Relaxed structures from a DFT study of the aqueous cleavage of the Mo-O bond of MoO2(OH)-OMoO2OH (a cluster model of MoO3) by H2PO4⁻; 3 further explicit waters

They can include metastable forms and fragments. Learned potentials proposed many of the starting structures.

The reactants' complex (10 H, 2 Mo, 14 O and 1 P atoms, charge -1, singlet), relaxed in B3LYP-D4 in a continuum of water:
27
pbc="F F F"
O 0.991 -2.99 1.586
Mo 2.016 -1.583 1.627
O 3.425 -1.94 2.558
O 1.141 -0.276 2.389
O 2.534 -1.078 -0.13
Mo 2.177 0.16 -1.502
O 3.396 0.04 -2.712
O 2.165 1.779 -0.881
O 0.597 -0.185 -2.222
O -2.702 0.736 -0.546
P -1.863 -0.115 0.349
O -2.727 -0.905 1.373
O -1.052 -1.234 -0.407
O -0.838 0.809 1.098
O -1.532 -2.766 2.635
O -1.24 1.656 -2.472
O 0.124 3.523 -1.427
H -1.898 1.351 -1.751
H -0.427 -0.893 -1.111
H 0.426 4.202 -2.05
H -0.536 0.927 -2.495
H -2.241 -1.647 1.908
H -1.407 -2.54 3.57
H -0.103 0.358 1.626
H -0.736 2.479 -2.087
H -0.619 -2.866 2.265
H 0.929 2.998 -1.193

The products' complex (10 H, 2 Mo, 14 O and 1 P atoms, charge -1, singlet), relaxed in B3LYP-D4 in a continuum of water:
27
pbc="F F F"
O 0.362 -0.269 4.968
Mo 0.085 -0.295 3.267
O 0.11 1.348 2.651
O -1.599 -1.079 2.983
O 1.337 -1.233 2.482
Mo -1.723 -0.648 -0.822
O -2.025 -1.396 -2.353
O -2.71 0.767 -0.658
O -2.108 -1.776 0.44
O 0.108 -0.093 -0.697
P 1.642 -0.33 -0.875
O 2.02 -1.549 0.033
O 2.386 0.926 -0.561
O 1.919 -0.795 -2.333
O 0.352 -2.571 -3.311
O -1.14 3.111 -0.784
O 0.942 2.672 0.655
H -1.841 -1.337 2.05
H 0.475 -3.445 -2.908
H 1.768 -1.435 1.016
H 1.545 2.025 0.142
H 1.315 -1.54 -2.709
H -0.542 -2.279 -3.027
H -1.752 2.343 -0.733
H -1.651 3.872 -0.468
H 0.61 2.151 1.478
H 0.114 2.857 0.075

An intermediate (10 H, 2 Mo, 14 O and 1 P atoms, charge -1, singlet), relaxed in B3LYP-D4 in a continuum of water:
27
pbc="F F F"
O 2.413 -0.775 2.73
Mo 2.224 0.944 2.517
O 3.46 1.771 3.392
O 0.652 1.43 3.113
O 2.352 1.362 0.677
Mo 1.588 0.863 -0.985
O 2.435 -0.58 -1.284
O 2.185 2.098 -1.987
O 0.287 0.245 -2.604
O -2.679 0.711 -0.334
P -1.457 0.381 0.445
O -1.222 -1.177 0.441
O -0.178 1.068 -0.106
O -1.593 0.838 1.943
O 0.236 -2.302 2.195
O -1.934 1.673 -2.779
O -0.556 -2.202 -2.073
H -2.532 1.357 -3.474
H -0.044 -0.696 -2.484
H -0.873 -1.984 -1.17
H -0.535 0.813 -2.726
H -0.615 -1.586 1.17
H -0.253 -2.406 3.026
H -0.722 1.035 2.422
H -2.329 1.359 -1.928
H 1.035 -1.762 2.425
H -1.346 -2.478 -2.562

A reactant or product on its own (3 H, 1 Mo, 7 O and 1 P atoms, singlet), relaxed in B3LYP-D4 in a continuum of water:
12
pbc="F F F"
O -0.301 -2.283 -2.004
P -0.125 -0.912 -1.512
O -1.255 0.036 -2.084
O 1.28 -0.328 -1.941
O -0.202 -0.767 0.052
Mo 0.351 0.252 1.568
O 1.456 1.429 1.064
O 1.136 -0.771 2.66
O -1.083 1.123 2.375
H -1.251 0.955 -1.761
H 1.525 0.538 -1.564
H -1.53 0.728 3.148
